Relaxed structures from a DFT study of gaseous BMe(NH2)2; name: diamino(methyl)borane

They can include metastable forms and fragments. An ion may have rearranged or come apart. Learned potentials proposed many of the starting structures.

The neutral form of BMe(NH2)2 (1 B, 1 C, 7 H and 2 N atoms, singlet), relaxed in ωB97X-D3(BJ):
11
pbc="F F F"
B -0.151 0.09 -0.106
C 0.982 -0.708 0.668
H 0.571 -1.451 1.358
H 1.665 -1.227 -0.01
H 1.587 -0.016 1.265
N -1.412 0.308 0.513
H -1.625 -0.046 1.428
H -2.163 0.831 0.097
N 0.108 0.606 -1.405
H -0.549 1.147 -1.94
H 0.987 0.467 -1.869

The cation of BMe(NH2)2 (1 B, 1 C, 7 H and 2 N atoms, charge +1, doublet), relaxed in ωB97X-D3(BJ):
11
pbc="F F F"
B -0.089 0.053 -0.066
C 1.015 -0.735 0.695
H 0.598 -1.495 1.36
H 1.716 -1.23 0.02
H 1.599 -0.049 1.319
N -1.395 0.337 0.468
H -1.685 0.006 1.385
H -2.117 0.869 -0.007
N 0.069 0.609 -1.381
H -0.637 1.143 -1.878
H 0.926 0.493 -1.915
